Crystal record: Na2ZnNbO4 (P-6m2)

Na2ZnNbO4 was modelled from Na2ZnVO4 (P-6m2; itself a randomly generated crystal) by replacing V by Nb.

Method
The geometry is from PBE (GPAW, 800 eV cutoff) under symmetry constraints. Values from the machine-learned potential SevenNet-l3i5 follow a separate relaxation.

Computing times, on virtual CPUs of a shared server
Method | k-points | One run
PBE (GPAW) | 11×11×3 | 3.3 min on 2 CPUs
SevenNet-l3i5 | n/a | under 1 s on 1 CPU
One run is the wall time to compute the 8-atom cell from scratch, at fixed geometry with those k-points, plus any analysis of its bands, orbitals and charges, which differs between methods.

The density of states is a broadened average over interpolated bands, and can be 20% or more from the value at the Fermi level itself.

Structure
The crystal is hexagonal (P-6m2). Its primitive cell in extended XYZ format, in Å:
8
Lattice="3.5475 0 0 -1.7737 3.0722 0 0 0 10.5224" pbc="T T T"
O 0 0 3.365
O 0 2.048 5.261
O 0 0 7.157
O 0 2.048 0
Na 0 2.048 2.513
Na 0 2.048 8.01
Nb 0 0 5.261
Zn 0 0 0

Properties
Formation energy (eV/atom): PBE gives −1.793
Volume per atom (Å³): PBE gives 14.33, SevenNet-l3i5 gives 14.37
Bulk modulus (GPa): SevenNet-l3i5 gives 62
Density of states at E_F (states/eV per atom): PBE gives 0.13

It has no band gap in PBE, and the states at the Fermi level are mainly Nb d.

Stability
At 0 K, SevenNet-l3i5 finds no imaginary vibration in a supercell of 32 atoms.